Relaxed structures: Pbam Ti9Se2(010) on Fm-3m TiN(100)

2 cells of Ti9Se2(010) on 5 of TiN(100), with [001] along [01-3]; the film is strained by −1.5% and −3.5% in the plane and +2.6% along its normal. The learned potential PET-MAD placed the film on the substrate, for up to three pairs of terminations. DFT then relaxed up to 6 Å on each side of the interface, with the rest of the substrate held and the rest of the film rigid, and the same atoms of each slab alone.

The interface (30 N, 8 Se and 66 Ti atoms), relaxed in r2SCAN+rVV10:
104
Lattice="2.9929 5.9858 0 -5.9858 2.9929 0 0 0 40.32" pbc="T T F"
N -5.984 2.993 6.722
N -2.991 2.993 6.722
N 0.001 2.993 6.722
N -2.991 5.985 6.722
N 0.001 5.985 6.722
Ti -1.496 1.494 6.905
Ti -4.489 4.487 6.905
Ti -1.496 4.487 6.905
Ti 1.497 4.487 6.905
Ti -1.496 7.48 6.905
N -1.497 1.495 8.885
Ti -2.995 2.991 8.906
Ti -0.002 2.991 8.906
N -4.49 4.488 8.885
N -1.497 4.488 8.885
N 1.496 4.488 8.885
Ti -2.995 5.984 8.906
Ti -0.002 5.984 8.906
Ti 2.991 5.984 8.906
N -1.497 7.481 8.885
Ti -1.499 1.496 10.986
N -2.993 2.992 11.015
N 0 2.992 11.015
Ti -4.492 4.489 10.986
Ti -1.499 4.489 10.986
Ti 1.494 4.489 10.986
N -2.993 5.984 11.015
N 0 5.985 11.015
N 2.992 5.984 11.015
Ti -1.499 7.482 10.986
N -1.497 1.497 13.076
Ti -2.994 2.992 13.121
Ti 0.002 3 13.118
N -4.491 4.489 13.11
N -1.501 4.49 13.09
N 1.498 4.49 13.108
Ti -2.995 5.986 13.113
Ti -0.004 5.981 13.122
N -1.497 7.48 13.113
Ti -2.994 8.972 13.125
Ti -1.496 1.498 15.166
N -3.004 2.993 15.249
N -0.003 2.99 15.206
Ti -1.508 4.505 15.193
N -2.999 5.982 15.246
N 0.002 5.983 15.237
N -2.985 8.97 15.215
Ti -4.494 4.491 15.265
Ti 1.502 4.479 15.252
Ti -1.49 7.464 15.274
N -1.483 1.527 17.213
Ti -0.057 3.031 17.24
Ti 2.984 5.966 17.223
Ti -2.961 3.008 17.28
N -1.504 4.49 17.308
Ti 0.034 6.005 17.28
N -4.562 4.473 17.392
N 1.526 4.467 17.394
Ti -2.963 5.897 17.351
N -1.46 7.458 17.425
Ti -5.032 4.312 19.465
Ti 1.877 4.334 19.459
Ti -1.419 7.566 19.521
Se 0.937 6.627 19.79
Se -0.457 3.51 19.888
Ti -2.68 5.01 20.374
Ti -1.838 2.333 21.602
Ti -0.279 5.436 21.612
Ti 2.441 5.894 21.859
Ti 1.062 2.897 21.981
Ti -4.101 3.41 22.439
Ti -2.389 6.689 22.572
Ti -1.768 4.24 23.593
Ti -0.119 7.254 23.776
Ti -0.402 1.748 23.962
Ti 1.059 4.752 23.974
Ti -3.882 5.365 24.956
Ti -2.385 8.358 24.956
Se -0.2 3.519 25.825
Se 1.297 6.512 25.825
Ti -2.731 2.904 26.053
Ti -1.235 5.897 26.053
Ti 0.263 1.404 27.285
Ti 1.76 4.397 27.285
Se -3.193 5.016 27.514
Se -1.696 8.009 27.514
Ti -0.89 3.875 28.38
Ti 0.607 6.868 28.38
Ti -3.446 3.274 29.368
Ti -1.95 6.267 29.368
Ti 1.322 2.753 29.646
Ti 2.818 5.746 29.646
Ti -1.128 2.111 30.636
Ti 0.368 5.104 30.636
Ti -2.09 4.465 31.525
Ti -0.594 7.458 31.525
Ti -4.804 3.951 31.774
Ti -3.308 6.944 31.774
Ti 0.111 3.361 32.809
Ti 1.607 6.354 32.809
Ti -2.552 2.823 33.618
Ti -1.055 5.816 33.618
Se -3.583 5.21 33.685
Se -2.087 8.203 33.685

The strained slab of Pbam Ti9Se2(010) alone (8 Se and 36 Ti atoms), relaxed in r2SCAN+rVV10:
44
Lattice="2.9929 5.9858 0 -5.9858 2.9929 0 0 0 28" pbc="T T F"
Se -0.556 3.693 6.912
Se 0.938 6.681 6.913
Ti 0.456 1.313 7.047
Ti 1.998 4.284 7.138
Ti -2.919 4.733 7.842
Ti -1.312 7.948 7.842
Ti -0.302 5.434 8.847
Ti -1.81 2.446 8.87
Ti 0.943 2.943 9.167
Ti 2.439 5.933 9.167
Ti -2.557 6.56 9.924
Ti -4.135 3.61 10.119
Ti -1.669 4.266 10.981
Ti -0.191 7.225 10.982
Ti -0.465 1.775 11.284
Ti 1.054 4.757 11.286
Ti -3.913 5.375 12.289
Ti -2.417 8.368 12.289
Se -0.232 3.529 13.158
Se 1.265 6.522 13.158
Ti -2.763 2.914 13.386
Ti -1.266 5.907 13.386
Ti 0.232 1.414 14.618
Ti 1.728 4.407 14.618
Se -3.224 5.026 14.847
Se -1.728 8.019 14.847
Ti -0.921 3.885 15.713
Ti 0.575 6.878 15.713
Ti -3.478 3.284 16.701
Ti -1.982 6.277 16.701
Ti 1.29 2.763 16.979
Ti 2.787 5.756 16.979
Ti -1.16 2.12 17.969
Ti 0.337 5.113 17.969
Ti -2.122 4.475 18.858
Ti -0.625 7.468 18.858
Ti -4.836 3.961 19.107
Ti -3.339 6.953 19.107
Ti 0.079 3.371 20.142
Ti 1.575 6.364 20.142
Ti -2.584 2.833 20.951
Se -3.615 5.22 21.018
Ti -1.087 5.826 20.951
Se -2.118 8.213 21.018
